Relaxed structures: amorphous SiO2/HfO2 with an oxide layer of 50% Be and 50% Sc

Each slab has the added oxide between SiO2 below and HfO2 above. Learned potentials melted, quenched and relaxed it. DFT then relaxed only its middle, for up to 12 steps.

A slab (Be4Hf24O106Sc4Si24), relaxed in r2SCAN:
162
Lattice="10.5 0 0 0 10.5 0 0 0 28" pbc="T T F"
O 4.816 9.271 5.155
O 5.303 1.534 5.281
O 2.946 6.941 5.378
O 7.318 10.379 5.366
O 1.127 8.597 5.469
O 5.71 4.229 5.582
Si 5.718 0.02 5.728
O 1.994 0.681 5.798
O 0.053 6.23 5.945
O 5.503 6.865 5.863
Si 4.252 7.87 5.87
O 3.381 3.003 6.129
O 7.854 5.862 6.081
Si 1.434 7.113 6.064
O 9.991 10.393 6.072
O 0.699 2.908 6.238
Si 5.011 2.874 6.163
Si 1.025 9.971 6.297
Si 8.499 0.38 6.378
O 8.59 2.023 6.356
Si 6.28 5.552 6.369
Si 2.096 2.129 6.554
Si 9.253 5.872 6.913
Si 9.8 2.844 7.085
O 3.852 8.416 7.337
O 5.594 0.103 7.351
O 9.397 4.352 7.452
O 5.571 2.79 7.707
O 1.685 7.072 7.683
O 1.512 9.627 7.827
O 8.112 10.235 7.821
O 6.005 5.307 7.97
O 2.183 1.842 8.159
O 9.069 6.907 8.176
Si 2.499 8.381 8.219
O 10.091 1.973 8.422
Si 6.66 10.375 8.533
Si 5.738 3.947 8.846
Si 1.015 2.065 9.273
O 6.273 8.984 9.279
O 4.21 3.975 9.42
O 6.757 0.926 9.742
Si 9.077 7.266 9.747
O 1.466 3.547 9.821
O 2.821 8.365 9.794
O 6.812 3.644 9.982
O 9.588 8.748 10.004
O 2.571 5.84 10.136
Si 2.86 4.257 10.22
Be 6.986 2.233 10.254
O 5.003 6.943 10.276
O 7.607 7.029 10.396
O 0.849 1.078 10.504
Si 6.274 7.93 10.484
Si 3.442 7.098 10.601
O 10.023 6.263 10.657
Sc 0.067 9.921 11.155
O 3.195 3.884 11.752
O 6.153 8.57 11.983
O 1.574 9.148 12.108
Si 10.038 5.936 12.21
O 3.35 7.169 12.223
O 9.459 4.426 12.485
O 1.051 5.805 12.86
O 9.556 9.926 13.025
O 7.501 2.556 13.052
Si 3.596 3.763 13.279
O 9.378 7.01 13.286
O 5.135 3.304 13.443
Si 2.453 6.479 13.367
Si 8.855 3.282 13.495
Be 8.909 8.584 13.546
Si 2.099 9.285 13.585
O 5.93 0.63 13.745
O 10.151 2.182 13.725
Be 10.33 0.513 13.802
Hf 5.83 9.188 13.802
O 3.609 9.859 13.846
O 2.495 2.647 13.864
O 3.309 5.234 13.991
Be 0.989 3.024 14.126
Si 6.167 2.176 14.175
O 1.983 7.761 14.31
O 1.222 10.477 14.394
O 7.735 8.742 14.589
O 8.598 4.23 14.825
Sc 3.125 1.014 15.023
O 0.793 4.138 15.144
Sc 10.025 5.693 15.059
O 5.05 8.027 15.235
O 4.744 2.118 15.485
O 7.146 2.229 15.509
O 9.968 7.371 16.385
Sc 8.082 8.799 16.618
O 2.513 2.162 16.72
O 2.805 10.069 16.687
O 9.806 2.282 16.806
Hf 8.06 3.399 16.76
O 9.767 9.953 16.83
O 6.156 4.428 16.876
O 2.769 4.685 16.939
O 9.707 4.857 16.943
O 2.627 7.519 16.936
Hf 4.384 8.642 16.942
O 6.222 9.767 16.854
Hf 4.347 3.389 17.015
Hf 0.952 8.648 17.124
Hf 0.942 3.482 17.178
O 7.764 7.128 17.877
O 7.755 1.917 18.207
O 4.719 7.11 18.212
Hf 9.655 0.851 18.294
O 4.581 1.894 18.32
Hf 6.251 0.559 18.384
Hf 2.688 0.816 18.357
Hf 6.248 5.793 18.385
Hf 2.731 6.075 18.361
Hf 9.586 6.205 18.365
O 0.819 7.274 18.607
O 0.956 1.945 18.652
O 1.049 9.917 18.748
O 0.988 4.743 18.812
O 4.45 4.658 18.85
O 8.004 4.703 18.829
O 4.411 9.89 18.808
O 8.004 9.942 18.821
O 2.721 0.586 20.461
O 6.216 0.582 20.463
O 9.721 0.581 20.467
O 2.723 5.835 20.469
O 6.218 5.832 20.472
O 9.718 5.831 20.472
O 2.715 3.309 20.664
O 6.217 3.308 20.663
O 9.721 3.305 20.663
O 2.717 8.56 20.667
O 6.219 8.555 20.662
O 9.718 8.556 20.658
Hf 0.967 9.672 20.948
Hf 4.47 9.669 20.949
Hf 7.968 9.671 20.948
Hf 0.968 4.42 20.956
Hf 4.467 4.422 20.957
Hf 7.97 4.421 20.954
Hf 2.718 1.833 22.049
Hf 6.216 1.834 22.047
Hf 9.719 1.835 22.049
Hf 2.718 7.085 22.053
Hf 6.219 7.083 22.053
Hf 9.719 7.088 22.051
O 0.976 0.539 22.422
O 4.47 0.539 22.421
O 7.961 0.543 22.419
O 0.974 5.792 22.425
O 4.468 5.789 22.431
O 7.97 5.791 22.427
O 0.966 2.979 22.482
O 4.464 2.98 22.477
O 7.97 2.982 22.474
O 0.964 8.233 22.476
O 4.47 8.229 22.475
O 7.969 8.233 22.475

A slab (Be4Hf24O106Sc4Si24), relaxed in r2SCAN:
162
Lattice="10.5 0 0 0 10.5 0 0 0 28" pbc="T T F"
O 3.835 1.949 5.194
O 5.42 7.312 5.193
O 4.566 9.791 5.277
O 4.214 4.76 5.441
O 7.179 9.641 5.355
O 2.009 0.063 5.628
O 2.869 7.014 5.732
O 0.617 8.298 5.685
O 9.753 10.49 5.686
Si 3.579 0.453 5.838
O 0.619 5.64 5.82
Si 5.799 8.831 5.759
Si 4.319 6.324 5.937
O 7.817 1.751 6.044
Si 3.627 3.347 6.04
Si 8.202 0.136 6.167
O 2.006 3.444 6.218
Si 0.658 9.84 6.183
O 9.778 3.491 6.328
Si 1.352 7.005 6.281
Si 0.667 4.243 6.651
Si 8.435 2.931 7.028
O 3.978 0.544 7.416
O 4.425 3.103 7.436
O 5.976 8.555 7.352
O 4.625 6.351 7.539
O 7.401 4.099 7.551
O 0.725 9.852 7.791
O 8.092 10.269 7.761
O 1.272 7.04 7.914
O 0.771 4.534 8.249
Si 4.677 1.736 8.274
O 9.268 6.006 8.291
O 8.822 2.155 8.395
Si 5.634 7.336 8.365
O 6.238 1.427 8.598
Si 7.906 5.204 8.664
Si 7.788 0.97 8.81
Si 0.322 5.988 8.777
O 6.863 6.361 8.815
Si 0.912 9.951 9.391
O 3.969 1.876 9.7
O 5.247 7.953 9.813
O 1.474 0.927 9.88
O 9.998 9.557 10.015
O 7.923 4.53 10.137
O 1.977 8.944 10.093
O 7.896 0.498 10.339
O 0.398 6.015 10.374
O 7.795 8.331 10.621
Si 2.811 1.39 10.681
Si 8.666 9.665 10.914
Si 6.286 7.896 11.105
O 3.445 0.07 11.514
Si 7.51 5.153 11.59
O 6.373 6.315 11.594
Si 2.518 9.158 11.621
O 2.604 2.586 11.716
Si 10.447 5.705 11.926
O 3.294 7.876 12.112
O 8.854 5.836 12.177
O 5.875 8.994 12.192
O 7.042 3.834 12.443
O 0.455 4.297 12.482
O 9.014 9.892 12.454
O 0.709 6.913 12.71
O 1.365 9.602 12.715
Sc 5.173 0.141 12.945
O 9.223 2.234 12.89
Be 0.136 2.928 13.077
Sc 2.809 6.271 13.147
Be 0.589 8.354 13.241
Be 8.942 0.66 13.279
Si 7.722 2.709 13.392
Si 2.754 2.753 13.35
O 7.028 1.211 13.515
O 3.127 4.296 13.696
O 4.012 1.819 13.807
O 1.286 2.103 13.855
O 4.436 6.568 14.377
O 4.54 9.832 14.57
O 9.427 0.449 14.79
O 7.91 3.364 14.846
O 0.532 8.518 14.772
O 2.023 6.34 15.006
Hf 0.843 10.492 14.998
Be 0.753 7.1 15.447
O 6.899 8.45 15.417
Hf 5.043 8.118 15.492
Sc 7.656 10.247 15.599
Sc 4.301 1.387 15.806
Hf 3.516 5.272 15.82
O 2.546 0.36 16.069
O 2.978 3.359 16.204
Si 7.285 3.947 16.207
O 5.673 3.578 16.323
O 7.659 5.49 16.411
O 6.037 0.52 16.46
O 10.481 6.547 16.594
O 5.07 6.404 16.829
O 0.502 9.952 17.023
O 0.493 2.696 17.292
O 7.807 3.031 17.488
O 4.296 9.094 17.475
O 8.014 9.787 17.518
O 2.704 6.187 17.607
O 4.13 1.675 17.892
Hf 2.425 9.96 17.912
Hf 2.358 2.929 18.045
Hf 7.935 6.353 18.18
Hf 6.097 9.903 18.232
Hf 5.722 2.911 18.356
Hf 0.635 6.37 18.363
Hf 9.624 2.971 18.583
O 4.067 4.199 18.625
Hf 9.744 9.745 18.573
O 9.344 5.058 18.679
Hf 4.485 6.115 18.664
O 9.351 7.74 18.699
O 6.498 4.922 18.932
O 6.528 7.922 18.889
O 1.532 8.323 18.889
O 1.85 1.042 18.954
O 9.3 1.097 19.046
O 6.525 1.166 19.046
O 1.388 4.494 19.016
O 0.153 2.871 20.582
O 5.399 2.887 20.581
O 0.157 6.374 20.583
O 5.402 6.377 20.581
O 0.15 9.88 20.576
O 5.401 9.874 20.574
O 2.678 2.881 20.78
O 7.927 2.88 20.775
O 2.68 6.378 20.776
O 7.932 6.375 20.77
O 2.678 9.88 20.769
O 7.924 9.876 20.78
Hf 1.562 1.129 21.062
Hf 6.815 1.129 21.062
Hf 1.565 4.629 21.068
Hf 6.811 4.629 21.066
Hf 1.565 8.129 21.06
Hf 6.814 8.124 21.062
Hf 4.149 2.88 22.166
Hf 9.399 2.876 22.164
Hf 4.15 6.379 22.166
Hf 9.398 6.375 22.163
Hf 4.148 9.878 22.157
Hf 9.401 9.876 22.161
O 0.192 1.124 22.536
O 5.441 1.13 22.529
O 0.191 4.624 22.538
O 5.442 4.632 22.54
O 0.192 8.131 22.53
O 5.442 8.129 22.533
O 3.001 1.127 22.588
O 8.252 1.129 22.59
O 3.001 4.632 22.597
O 8.251 4.629 22.592
O 3.001 8.133 22.587
O 8.252 8.122 22.59

A slab (Be4Hf24O106Sc4Si24), relaxed in r2SCAN:
162
Lattice="10.5 0 0 0 10.5 0 0 0 28" pbc="T T F"
O 3.696 0.195 5.195
O 1.957 2.213 5.233
O 0.95 10.071 5.282
O 6.264 9.827 5.395
O 7.103 7.134 5.568
O 8.821 9.131 5.578
Si 2.177 0.62 5.655
O 6.562 4.452 5.663
O 1.336 4.87 5.749
O 9.173 5.46 5.659
O 0.394 7.495 5.91
O 3.919 3.954 6.007
Si 7.304 8.705 6.023
Si 5.102 0.3 6.051
Si 2.313 3.588 6.099
Si 7.601 5.665 6.105
Si 10.387 9.056 6.066
O 5.554 1.892 6.171
Si 0.138 5.901 6.26
Si 5.445 3.518 6.465
O 2.238 0.575 7.263
O 4.855 10.169 7.536
O 2.057 3.175 7.646
O 6.982 8.707 7.636
O 10.259 9.547 7.609
O 7.612 5.646 7.728
O 0.058 5.784 7.874
O 5.776 3.847 8.055
Si 1.889 1.726 8.331
O 4.657 7.613 8.441
Si 5.565 8.991 8.401
O 0.335 1.472 8.727
Si 6.919 4.729 8.859
Si 10.296 10.442 8.937
O 2.853 5.657 9.009
Si 1.132 5.608 9.149
Si 4.293 6.378 9.505
O 2.839 1.708 9.622
O 8.851 0.137 9.682
O 5.727 5.586 9.701
O 8.091 4.246 9.788
O 0.43 4.26 9.804
O 5.86 9.635 9.817
O 0.756 9.68 10.018
O 0.871 6.838 10.109
Si 9.508 3.986 10.553
O 9.328 2.438 10.872
Si 8.647 1.004 11.044
O 3.991 6.94 11.063
Si 3.081 1.637 11.211
Si 5.776 10.445 11.191
Sc 1.241 8.266 11.257
O 4.342 0.641 11.392
O 7.043 0.967 11.356
O 1.689 1.205 11.936
O 3.515 3.047 11.856
O 9.472 4.848 11.917
O 9.49 0.506 12.344
O 5.869 9.278 12.271
O 1.522 4.587 12.497
Si 4.311 6.702 12.671
O 0.324 6.942 12.787
Si 0.552 0.545 12.865
Si 0.152 5.322 12.943
O 0.78 9.435 12.935
Si 2.915 3.979 13.041
O 8.218 8.148 12.975
O 3.953 5.223 13.17
O 5.873 6.871 13.206
Si 6.657 8.349 13.306
O 3.357 7.81 13.396
Hf 9.883 8.289 14.076
O 3.146 10.322 14.219
O 0.539 1.172 14.368
O 2.734 3.187 14.435
O 10.274 4.933 14.439
Si 2.876 8.803 14.62
O 6.395 8.976 14.744
O 1.41 8.258 15.147
Be 3.984 0.619 15.197
O 5.364 1.272 15.232
Sc 7.17 5.449 15.221
O 9.112 9.766 15.259
Sc 7.134 0.326 15.383
Be 9.816 0.715 15.368
O 8.625 1.769 15.355
O 9.019 7.02 15.444
O 5.837 4.156 15.606
Be 9.863 5.622 15.749
Sc 1.659 2.293 15.775
O 3.669 8.666 16.079
O 8.528 4.622 16.363
O 3.288 1.12 16.561
O 10.478 1.007 16.843
Hf 5.1 2.745 16.75
O 0.451 6.109 16.85
O 6.785 6.702 16.855
O 6.904 9.428 17.049
O 6.971 1.766 17.201
Hf 9.007 2.661 17.163
O 3.557 6.536 17.209
Hf 1.75 7.747 17.206
Hf 8.564 8.176 17.195
O 0.501 3.408 17.287
Hf 5.17 7.963 17.292
O 3.211 3.474 17.382
O 10.455 8.712 17.391
Be 1.834 3.079 18.267
O 5.52 4.242 18.31
O 1.996 9.5 18.392
Hf 3.436 0.383 18.513
Hf 7.171 5.4 18.544
O 4.977 9.526 18.535
Hf 0.02 10.441 18.538
Hf 6.932 0.301 18.589
Hf 3.651 5.147 18.602
Hf 0.142 5.188 18.601
O 8.772 4.185 18.786
O 8.711 6.842 18.798
O 8.646 9.592 18.756
O 8.848 1.534 18.934
O 5.134 1.574 18.928
O 1.766 1.616 18.96
O 1.624 6.803 19.019
O 5.354 6.786 19.007
O 1.828 4.288 19.223
O 0.004 0.433 20.639
O 3.501 0.434 20.638
O 7.006 0.434 20.638
O 0.006 5.683 20.637
O 3.509 5.685 20.638
O 7.01 5.684 20.634
O 0.009 2.962 20.836
O 3.51 2.961 20.838
O 7.011 2.963 20.835
O 0.009 8.211 20.832
O 3.509 8.213 20.832
O 7.007 8.212 20.829
Hf 1.758 1.85 21.124
Hf 8.759 1.849 21.124
Hf 5.261 1.851 21.122
Hf 1.759 7.101 21.119
Hf 5.258 7.1 21.118
Hf 8.758 7.1 21.117
Hf 0.009 4.436 22.224
Hf 3.51 4.436 22.224
Hf 7.011 4.439 22.222
Hf 0.007 9.686 22.222
Hf 3.507 9.687 22.223
Hf 7.007 9.684 22.221
O 1.756 0.481 22.596
O 5.255 0.482 22.594
O 8.757 0.482 22.599
O 5.262 3.292 22.649
O 8.76 3.293 22.649
O 1.759 5.731 22.593
O 5.261 5.732 22.591
O 8.758 5.735 22.595
O 1.758 8.541 22.644
O 5.258 8.54 22.645
O 8.756 8.541 22.641
O 1.758 3.289 22.652

A slab (Be4Hf24O106Sc4Si24), relaxed in r2SCAN:
162
Lattice="10.5 0 0 0 10.5 0 0 0 28" pbc="T T F"
O 8.274 3.358 5.015
O 6.327 1.685 5.097
O 5.627 4.313 5.331
O 10.084 5.055 5.424
O 4.597 10.316 5.457
O 1.891 0.118 5.555
Si 6.782 3.162 5.587
O 0.167 2.249 5.73
Si 9.652 3.538 5.871
O 1.067 7.062 5.877
O 9.02 7.674 5.897
O 9.786 10.264 5.856
Si 5.993 0.391 6.024
O 7.184 9.766 5.959
O 3.271 8.268 6.096
O 3.303 5.57 6.172
Si 10.114 6.482 6.235
Si 3.222 9.884 6.177
Si 0.534 0.724 6.259
Si 8.67 9.215 6.387
Si 4.653 4.762 6.596
Si 2.508 6.942 6.589
O 6.888 3.154 7.215
O 4.352 3.371 7.433
O 5.704 0.952 7.548
O 9.363 3.619 7.454
O 5.41 5.811 7.562
O 3.261 10.345 7.729
O 9.987 6.098 7.827
O 0.81 0.624 7.888
Si 5.638 2.513 8.021
O 8.748 9.251 8.009
O 2.224 7.022 8.181
Si 9.175 4.836 8.493
O 6.569 7.898 8.507
Si 2.168 0.381 8.778
O 7.698 5.417 8.757
Si 6.348 6.304 8.762
Si 7.598 9 9.137
O 2.579 1.898 9.18
O 2.015 4.538 9.209
Si 2.026 6.144 9.538
O 5.86 2.343 9.617
O 6.699 10.261 9.665
O 9.552 4.264 9.969
Si 2.232 3.179 10.079
O 2.342 9.955 10.075
O 5.711 6.211 10.229
O 8.498 8.48 10.349
O 0.708 6.569 10.374
Si 6.152 1.006 10.54
O 3.218 6.371 10.575
O 4.523 8.584 10.939
O 0.928 2.846 10.976
O 3.489 3.352 11.087
Si 4.59 6.949 11.138
O 4.542 0.745 11.222
Si 3.526 9.831 11.197
Si 10.105 3.681 11.384
O 7.041 1.302 11.796
Si 0.467 6.554 11.996
Si 8.498 8.39 11.956
Si 4.016 2.409 12.275
O 7.095 7.691 12.318
O 9.171 2.872 12.414
O 0.016 4.988 12.354
O 9.647 7.367 12.386
O 2.716 9.718 12.549
O 4.895 6.522 12.672
O 8.734 9.795 12.664
O 1.681 7.188 12.797
O 5.263 3.041 12.977
O 2.958 1.771 13.226
Be 1.807 8.645 13.197
O 7.116 5.116 13.27
Si 6.418 6.589 13.291
Hf 8.226 1.028 13.448
Be 6.526 3.691 13.431
Sc 9.102 4.39 14.115
Sc 2.934 0.255 14.515
O 7.391 2.871 14.479
O 1.439 9.159 14.595
O 6.777 0.186 14.71
O 9.832 0.965 14.719
O 4.056 9.039 14.698
O 6.513 7.221 14.761
O 0.117 3.48 14.987
Be 0.433 2.008 15.107
O 9.434 5.863 15.356
Hf 5.873 8.9 15.544
O 1.642 1.279 15.839
Hf 2.703 7.815 15.819
O 4.339 0.969 15.924
Hf 6.198 1.876 15.916
O 1.866 6.114 15.949
Sc 0.101 10.02 16.023
Be 9.105 7.042 16.283
O 9.271 8.586 16.277
Sc 0.452 4.844 16.459
O 4.5 7.662 16.761
O 5.06 3.141 17.115
O 1.669 8.909 17.066
O 7.324 1.396 17.314
Hf 3.133 2.033 17.3
O 1.982 3.67 17.311
O 6.631 8.838 17.335
O 9.039 3.759 17.416
O 8.854 6.76 17.81
O 9.688 0.191 17.914
Hf 8.787 8.75 18.365
O 2.594 0.657 18.518
Hf 8.903 2.007 18.502
O 0.391 5.434 18.6
O 6.619 5.703 18.583
Hf 5.454 7.482 18.561
O 3.993 5.672 18.77
Hf 5.432 4.132 18.871
Hf 8.853 5.042 18.906
Hf 2.218 4.73 19.002
Hf 1.98 9.377 18.974
O 3.587 3.122 19.324
O 3.649 8.335 19.345
O 10.412 2.922 19.445
O 7.295 3.192 19.375
O 0.115 8.489 19.352
O 7.188 8.167 19.491
O 1.88 4.357 21.029
O 5.381 4.362 21.031
O 8.873 4.362 21.032
O 1.88 9.606 21.025
O 5.381 9.61 21.026
O 8.871 9.611 21.026
O 1.883 1.831 21.22
O 5.385 1.833 21.226
O 8.883 1.835 21.224
O 1.882 7.08 21.222
O 5.383 7.083 21.226
O 8.881 7.083 21.224
Hf 0.133 2.946 21.512
Hf 3.633 2.946 21.512
Hf 7.133 2.951 21.515
Hf 0.133 8.195 21.508
Hf 3.634 8.195 21.509
Hf 7.132 8.2 21.512
Hf 1.883 0.359 22.608
Hf 5.384 0.36 22.611
Hf 8.882 0.361 22.61
Hf 1.883 5.61 22.612
Hf 5.384 5.611 22.616
Hf 8.881 5.612 22.615
O 0.134 1.506 23.037
O 3.632 1.506 23.038
O 7.134 1.508 23.038
O 0.131 4.316 22.983
O 3.633 4.315 22.985
O 7.13 4.317 22.993
O 0.133 6.758 23.038
O 3.632 6.758 23.039
O 7.134 6.759 23.04
O 0.13 9.565 22.977
O 3.632 9.565 22.98
O 7.131 9.567 22.988

A slab (Be4Hf24O106Sc4Si24), relaxed in r2SCAN:
162
Lattice="10.5 0 0 0 10.5 0 0 0 28" pbc="T T F"
O 10.432 10.447 5.003
O 2.629 0.649 5.104
O 0.204 5.222 5.101
O 7.85 9.579 5.127
O 2.8 4.302 5.221
O 0.784 2.546 5.282
O 5.471 4.987 5.333
O 8.093 5.905 5.292
O 6.049 7.687 5.486
O 9.876 7.841 5.455
O 5.212 10.276 5.5
Si 1.084 0.961 5.585
Si 1.238 4.073 5.682
Si 9.383 9.387 5.697
O 4.524 2.376 5.817
Si 6.55 6.152 5.799
Si 9.622 6.257 5.802
Si 4.257 4.004 5.916
Si 6.425 9.243 5.884
Si 4.026 0.804 5.973
O 1.032 0.646 7.173
O 1.184 4.244 7.294
O 9.28 9.691 7.302
O 6.723 6.075 7.394
O 9.85 6.064 7.421
O 3.598 0.367 7.506
O 4.113 4.438 7.474
O 6.734 9.429 7.487
Si 8.024 10.09 8.25
Si 2.177 0.593 8.295
O 7.815 1.216 8.34
Si 0.467 5.274 8.314
O 7.852 3.863 8.547
O 5.628 2.714 8.62
Si 7.213 5.355 8.764
Si 4.718 4.054 8.924
O 1.494 6.379 8.974
Si 7.167 2.485 9.113
O 1.818 9.762 9.111
O 2.237 1.861 9.257
O 10.278 4.461 9.533
O 5.782 5.142 9.54
O 8.312 6.123 9.713
O 7.986 9.353 9.716
O 3.467 3.992 9.955
Si 1.6 6.917 10.489
Si 2.739 2.671 10.582
Si 9.475 5.352 10.635
O 7.315 2.301 10.715
Si 1.734 9.755 10.711
O 5.62 8.463 10.785
O 3.178 7.049 10.967
O 0.993 8.343 11.015
Si 7.199 8.86 11.051
O 3.257 9.662 11.234
O 0.861 0.416 11.32
O 0.325 6.144 11.267
O 3.794 1.885 11.45
O 1.42 2.954 11.515
Si 4.136 8.336 11.478
O 8.669 4.843 11.923
O 7.873 7.638 11.948
O 7.426 10.073 12.16
Si 0.699 1.712 12.303
O 9.63 1.927 12.497
Hf 7.691 1.71 12.563
Be 4.296 2.121 12.826
O 4.348 8.362 13.065
O 5.708 1.601 13.175
Hf 7.547 5.873 13.218
Sc 0.373 7.233 13.276
O 10.032 9.185 13.422
O 5.959 4.796 13.466
O 1.41 1.278 13.702
O 0.648 5.362 13.797
Hf 8.159 8.925 13.837
O 3.531 2.943 13.986
O 6.492 7.48 14.057
O 1.803 8.117 14.182
O 8.9 6.956 14.417
Si 4.936 7.715 14.403
O 7.69 2.83 14.499
O 7.784 0.16 14.683
O 4.103 6.359 14.75
Sc 1.094 9.847 14.661
Be 2.156 2.262 14.779
Hf 4.638 4.315 14.875
Sc 6.254 1.495 15.054
Si 0.68 4.837 15.298
O 1.335 3.387 15.518
O 4.846 8.571 15.773
O 9.589 4.905 15.889
O 2.438 1.058 15.992
O 10.259 9.344 16.097
O 5.183 2.809 16.155
O 1.441 5.935 16.223
O 9.706 1.671 16.337
O 6.953 5.32 16.262
O 7.609 8.6 16.325
Hf 8.449 3.3 16.544
Hf 8.486 6.713 16.539
Hf 3.047 7.016 16.579
O 2.386 9.063 16.577
O 7.258 1.546 16.811
O 3.897 4.98 16.788
Hf 8.642 10.484 16.818
Si 3.017 0.014 17.069
O 4.598 0.138 17.492
Be 3.282 3.937 17.744
Hf 5.978 8.627 17.707
Sc 0.534 1.826 17.851
O 4.689 7.076 17.871
O 9.805 7.262 17.862
Hf 0.595 8.727 17.911
Hf 5.753 5.249 17.997
Hf 5.733 2.022 18.105
O 9.882 3.496 18.115
O 7.061 3.583 18.153
O 1.905 3.568 18.333
O 7.21 6.926 18.324
O 2.052 0.159 18.395
O 2.03 7.25 18.364
O 7.149 10.286 18.383
O 9.933 10.47 18.353
O 4.469 3.479 18.619
Be 0.527 4.392 18.602
O 5.909 8.744 19.841
O 0.751 5.188 19.945
O 5.974 5.444 20.015
O 0.787 1.73 20.08
O 0.753 8.723 20.068
O 3.275 8.74 20.117
O 6.087 1.775 20.174
O 3.352 5.278 20.176
O 3.292 1.622 20.262
Hf 2.452 3.486 20.404
Hf 2.245 6.941 20.422
Hf 7.279 10.435 20.41
O 8.547 4.979 20.466
Hf 2.163 10.437 20.486
Hf 7.488 6.805 20.593
O 8.523 8.831 20.637
O 8.598 1.347 21.062
Hf 4.762 8.713 21.531
Hf 7.399 3.284 21.552
Hf 10.126 5.164 21.65
Hf 4.881 5.414 21.685
Hf 10.184 8.506 21.688
Hf 4.814 1.527 21.783
Hf 10.359 1.827 21.783
O 1.123 3.49 21.929
O 4.038 3.491 21.854
O 0.932 6.917 21.991
O 3.619 7.031 22.02
O 6.11 7.243 21.967
O 6.057 10.25 21.979
O 8.992 6.857 22.11
O 0.53 10.401 22.136
O 3.507 10.374 22.092
O 9.21 3.437 22.491
O 6.57 4.77 22.471
O 6.34 2.217 22.791

A slab (Be4Hf24O106Sc4Si24), relaxed in r2SCAN:
162
Lattice="10.5 0 0 0 10.5 0 0 0 28" pbc="T T F"
O 8.019 7.15 5.139
O 6.321 9.27 5.244
O 5.318 6.712 5.39
O 4.869 4.063 5.532
O 8.17 0.663 5.594
Si 6.573 7.713 5.717
O 5.598 1.404 5.766
O 0.346 6.641 5.786
O 3.066 2.214 5.944
Si 6.651 0.181 6.031
O 2.818 5.676 6.037
Si 4.449 5.534 6.131
O 0.367 1.914 6.182
Si 9.285 6.987 6.177
Si 4.62 2.615 6.264
O 8.524 3.012 6.363
Si 9.27 1.555 6.459
O 1.88 10.378 6.509
Si 1.857 1.486 6.741
Si 1.638 6.504 6.788
O 9.398 8.479 6.83
O 8.886 5.684 7.06
O 2.342 7.92 7.108
O 6.735 7.722 7.337
Si 8.494 4.187 7.476
O 6.513 10.289 7.629
O 4.791 5.529 7.727
Si 1.972 9.331 7.743
O 9.37 0.597 7.782
O 4.869 2.918 7.865
Si 9.541 9.507 8.086
O 7.057 4.287 8.176
O 2.27 1.735 8.329
O 1.124 5.967 8.254
Si 6.81 8.898 8.447
O 9.59 3.572 8.504
Si 5.484 4.293 8.521
O 0.569 9.319 8.579
O 3.149 9.835 8.735
O 8.322 9.054 9.085
Si 3.115 0.819 9.389
O 5.669 8.608 9.515
Si 1.232 5.755 9.896
O 4.542 1.238 10.003
Si 9.916 3.281 10.063
O 5.154 4.539 10.089
O 10.201 1.743 10.439
O 0.652 4.287 10.362
O 2.812 5.74 10.351
O 0.373 6.904 10.574
O 3.2 8.515 10.83
O 2.347 0.555 10.869
O 8.539 3.594 10.917
Si 4.841 8.459 10.884
Si 4.238 5.498 11.08
Be 10.204 8.007 11.291
O 0.523 9.38 11.343
O 5.059 6.925 11.369
Si 5.166 0.955 11.522
O 6.557 1.776 11.504
Si 2.106 9.477 11.468
O 5.296 9.809 11.718
Si 7.756 2.76 12.043
Sc 10.198 0.733 12.095
O 8.99 8.182 12.144
Be 2.608 1.506 12.23
O 4.096 4.807 12.528
O 4.097 1.511 12.636
O 1.247 1.82 12.796
O 8.657 1.739 12.99
O 2.453 9.612 13.03
O 7.186 3.761 13.176
Si 8.921 7.642 13.642
Be 7.086 5.233 13.712
O 8.172 6.242 13.799
O 10.496 7.281 14.086
O 0.111 10.227 14.257
O 6.082 0.545 14.503
Hf 3.967 4.811 14.513
Si 1.703 9.874 14.45
O 8.271 8.83 14.639
Sc 7.286 2.23 14.744
Sc 1.112 2.465 14.687
O 5.907 5.425 14.673
O 2.465 6.093 14.679
O 2.987 3.127 14.839
O 0.037 4.105 14.92
O 2.4 0.661 15.069
Si 1.256 7.062 15.071
Hf 4.304 1.444 15.223
O 5.57 3.067 15.339
O 1.905 8.531 15.313
Hf 6.337 9.269 15.709
O 5.309 7.577 15.954
Hf 9.463 10.192 16.017
O 4.556 10.089 16.203
O 7.9 1.006 16.324
O 0.184 1.491 16.307
O 8.029 3.617 16.302
Hf 9.654 4.954 16.359
O 0.566 6.627 16.524
Hf 6.381 4.897 16.621
O 7.943 6.212 16.801
O 4.293 5.109 16.864
O 7.858 9.11 17.07
O 4.065 1.818 17.211
O 0.063 9.338 17.34
Hf 4.332 7.196 17.648
O 10.474 4.042 17.881
O 2.855 8.549 18.046
Hf 0.762 1.976 18.14
Hf 7.498 1.989 18.069
Hf 4.129 10.382 18.132
O 6.2 3.514 18.154
O 5.561 8.698 18.243
Sc 4.125 3.518 18.294
Hf 7.587 7.58 18.274
Hf 0.884 7.809 18.263
O 2.185 3.389 18.566
O 5.995 6.23 18.559
O 2.285 0.716 18.697
O 6.01 0.837 18.676
O 9.375 1.404 18.701
Be 1.258 4.636 18.724
O 2.13 6.069 18.674
O 9.496 6.995 18.76
O 0.68 4.715 20.3
O 4.175 4.717 20.302
O 7.684 4.719 20.302
O 0.675 9.966 20.295
O 4.185 9.967 20.296
O 7.679 9.969 20.295
O 0.683 1.995 20.483
O 4.178 1.995 20.488
O 7.681 1.994 20.488
O 0.681 7.241 20.493
O 4.18 7.243 20.49
O 7.678 7.244 20.491
Hf 2.43 0.877 20.774
Hf 5.929 0.878 20.776
Hf 9.431 0.875 20.775
Hf 2.429 6.124 20.785
Hf 5.928 6.127 20.782
Hf 9.429 6.125 20.785
Hf 0.682 3.459 21.881
Hf 4.179 3.46 21.883
Hf 7.683 3.46 21.881
Hf 0.68 8.71 21.88
Hf 4.181 8.712 21.879
Hf 7.679 8.715 21.88
O 2.427 10.001 22.242
O 2.429 2.307 22.308
O 5.929 2.313 22.304
O 9.433 2.31 22.302
O 2.425 4.751 22.259
O 5.93 4.753 22.253
O 9.434 4.753 22.259
O 2.432 7.561 22.311
O 5.928 7.564 22.308
O 9.428 7.563 22.308
O 5.932 10.007 22.251
O 9.429 10.005 22.25
